Relaxed structures: R-3c Ga2O3(01-12) on P3221 SiO2(10-10)

1 cell of Ga2O3(01-12) on 1 of SiO2(10-10), with [2-1-10] along [1-210]; the film is strained by +1.2% and −2.2% in the plane and +0.8% along its normal. The learned potential PET-MAD placed the film on the substrate, for up to three pairs of terminations. DFT then relaxed up to 6 Å on each side of the interface, with the rest of the substrate held and the rest of the film rigid, and the same atoms of each slab alone.

The interface (20 Ga, 60 O and 15 Si atoms), relaxed in r2SCAN+rVV10:
95
Lattice="4.874 0 0 0 5.3827 0 0 0 53.76" pbc="T T F"
O 4.473 4.505 7.308
Si 4.843 3.753 8.559
O 4.135 2.419 9.101
O 1.075 4.196 9.655
O 2.128 1.178 10.245
Si 3.595 1.794 10.491
Si 1.16 5.38 10.767
O 4.555 0.599 10.997
O 3.562 2.972 11.593
O 1.696 4.76 12.15
Si 2.619 3.579 12.753
O 1.676 2.396 13.318
O 3.544 4.193 13.918
O 4.529 1.19 14.486
Si 1.132 1.794 14.712
Si 3.569 0 15.012
O 2.092 0.604 15.238
O 1.107 2.984 15.807
O 4.112 4.779 16.405
Si 0.173 3.588 16.973
O 4.112 2.398 17.541
O 1.107 4.193 18.139
O 2.092 1.19 18.707
Si 3.569 1.794 18.933
Si 1.132 0 19.233
O 4.529 0.604 19.459
O 3.544 2.984 20.028
O 1.675 4.779 20.626
Si 2.61 3.588 21.194
O 1.675 2.398 21.762
O 3.544 4.193 22.36
O 4.529 1.19 22.928
Si 1.132 1.794 23.154
Si 3.566 0.001 23.452
O 2.088 0.6 23.674
O 1.113 2.987 24.257
O 4.092 4.756 24.844
Si 0.097 3.517 25.393
O 4.041 2.261 25.813
O 0.888 4.044 26.7
O 2.058 0.976 26.919
Si 3.412 1.808 27.231
Si 1.058 5.33 27.64
O 4.465 0.699 27.93
O 3.195 3.057 28.172
O 1.458 5.057 29.207
O 0.739 2.479 29.779
Ga 2.422 3.264 29.815
Ga 4.864 0.743 30.016
O 3.834 4.546 30.62
O 3.347 1.757 30.722
Ga 0.009 3.096 31.433
Ga 2.506 0.294 31.599
O 1.726 3.837 31.839
O 0.783 0.982 31.851
O 4.189 2.844 33.218
O 3.257 0.142 33.312
Ga 0.08 0.939 33.604
Ga 2.481 3.615 33.593
O 1.544 2.121 34.368
O 1.018 4.814 34.394
Ga 2.495 0.622 35.149
Ga 0.075 3.315 35.15
O 4.198 1.408 35.484
O 3.245 4.099 35.486
O 1.763 0.47 36.92
O 0.807 3.161 36.923
Ga 0.058 1.252 37.258
Ga 2.511 3.943 37.258
O 3.459 2.449 38.035
O 3.985 5.137 38.037
Ga 2.512 0.951 38.811
Ga 0.058 3.641 38.81
O 0.808 1.735 39.148
O 1.761 4.427 39.146
O 3.244 0.797 40.584
O 4.2 3.489 40.582
Ga 0.074 1.58 40.919
Ga 2.495 4.271 40.919
O 1.022 0.085 41.697
O 1.548 2.773 41.698
Ga 2.495 1.274 42.462
Ga 0.074 3.966 42.462
O 4.189 2.065 42.831
O 3.253 4.755 42.831
O 1.742 1.139 44.197
O 0.83 3.833 44.195
Ga 0.025 1.908 44.62
Ga 2.547 4.598 44.621
O 3.995 0.402 45.443
O 3.452 3.091 45.441
Ga 2.354 1.563 46.02
Ga 0.217 4.255 46.02
O 0.799 2.478 46.44
O 1.775 5.167 46.44

The strained slab of R-3c Ga2O3(01-12) alone (20 Ga and 30 O atoms), relaxed in r2SCAN+rVV10:
50
Lattice="4.874 0 0 0 5.3827 0 0 0 30.24" pbc="T T F"
O 0.806 2.42 6.736
O 1.769 5.112 6.736
Ga 0.215 0.644 7.145
Ga 2.359 3.335 7.145
O 3.453 1.803 7.721
O 3.995 4.495 7.72
Ga 2.545 0.296 8.54
Ga 0.029 2.988 8.539
O 0.829 1.058 8.972
O 1.745 3.748 8.972
O 3.255 0.142 10.326
O 4.193 2.834 10.326
Ga 0.075 0.93 10.702
Ga 2.499 3.621 10.702
O 1.551 2.125 11.477
O 1.023 4.816 11.476
Ga 2.498 0.625 12.228
Ga 0.077 3.317 12.23
O 4.2 1.41 12.564
O 3.248 4.101 12.566
O 1.765 0.472 14
O 0.809 3.163 14.003
Ga 0.06 1.254 14.338
Ga 2.513 3.946 14.337
O 3.461 2.451 15.115
O 3.987 5.139 15.116
Ga 2.514 0.954 15.891
Ga 0.06 3.644 15.89
O 0.811 1.738 16.227
O 1.763 4.429 16.225
O 3.246 0.8 17.664
O 4.202 3.491 17.661
Ga 0.076 1.582 17.998
Ga 2.497 4.273 17.999
O 1.024 0.088 18.776
O 1.55 2.776 18.778
Ga 2.497 1.276 19.542
Ga 0.076 3.968 19.541
O 4.191 2.067 19.911
O 3.255 4.757 19.911
O 1.744 1.141 21.276
O 0.832 3.835 21.274
Ga 0.027 1.911 21.699
Ga 2.549 4.601 21.701
O 3.997 0.404 22.523
O 3.454 3.093 22.521
Ga 2.357 1.566 23.099
Ga 0.219 4.257 23.099
O 0.801 2.48 23.52
O 1.777 5.169 23.519

The interface (20 Ga, 60 O and 15 Si atoms), relaxed in r2SCAN+rVV10:
95
Lattice="4.874 0 0 0 5.3827 0 0 0 51.2" pbc="T T F"
O 0.984 3.945 6.615
O 2.753 0.761 6.853
Si 1.468 5.165 7.404
Si 3.839 1.584 7.622
O 0.406 1.032 7.711
O 3.558 2.802 8.566
O 1.97 4.863 8.969
Si 2.636 3.586 9.664
O 1.626 2.469 10.239
O 3.572 4.16 10.85
O 4.532 1.18 11.373
Si 1.129 1.802 11.618
Si 3.569 0 11.919
O 2.092 0.604 12.145
O 1.107 2.984 12.713
O 4.112 4.779 13.311
Si 0.173 3.588 13.88
O 4.112 2.398 14.448
O 1.107 4.193 15.046
O 2.092 1.19 15.614
Si 3.569 1.794 15.84
Si 1.132 0 16.14
O 4.529 0.604 16.366
O 3.544 2.984 16.934
O 1.675 4.779 17.532
Si 2.61 3.588 18.101
O 1.675 2.398 18.669
O 3.544 4.193 19.267
O 4.529 1.19 19.835
Si 1.132 1.794 20.061
Si 3.569 0 20.361
O 2.092 0.604 20.587
O 1.107 2.984 21.155
O 4.115 4.775 21.751
Si 0.106 3.525 22.301
O 3.988 2.316 22.712
O 0.932 4.024 23.599
O 1.94 1.04 23.771
Si 3.385 1.691 24.067
Si 0.979 5.366 24.514
O 4.364 0.553 24.659
O 3.178 2.882 25.13
O 1.655 4.924 25.956
Si 2.126 3.346 26.246
O 0.831 2.453 26.401
O 2.992 3.531 27.638
O 3.837 0.802 27.835
Ga 4.652 2.541 27.945
Ga 2.2 0.059 28.181
O 0.741 4.191 28.762
O 1.219 1.504 28.911
Ga 4.592 0.29 29.605
Ga 2.142 3.002 29.692
O 3.843 2.251 29.981
O 2.896 4.866 30.002
O 0.43 0.449 31.393
O 1.376 3.155 31.426
Ga 4.546 2.364 31.739
Ga 2.129 5.057 31.761
O 3.077 1.171 32.52
O 3.601 3.862 32.534
Ga 2.128 2.668 33.295
Ga 4.548 5.361 33.294
O 0.424 1.884 33.631
O 1.376 4.575 33.629
O 3.816 0.131 35.065
O 2.859 2.822 35.068
Ga 4.564 2.04 35.403
Ga 2.11 4.732 35.403
O 1.163 0.846 36.182
O 0.638 3.534 36.18
Ga 2.111 2.342 36.955
Ga 4.565 5.032 36.956
O 3.813 1.556 37.291
O 2.861 4.248 37.292
O 1.379 2.495 38.727
O 0.422 5.186 38.729
Ga 4.547 1.713 39.064
Ga 2.127 4.404 39.064
O 3.075 0.515 39.842
O 3.601 3.21 39.843
Ga 2.126 2.017 40.607
Ga 4.548 4.71 40.607
O 0.432 1.228 40.976
O 1.368 3.919 40.976
O 2.883 2.15 42.34
O 3.795 4.845 42.342
Ga 4.6 1.385 42.766
Ga 2.078 4.075 42.765
O 1.174 0.199 43.588
O 0.63 2.893 43.586
Ga 2.269 1.729 44.165
Ga 4.407 4.42 44.165
O 3.828 0.817 44.585
O 2.851 3.506 44.585
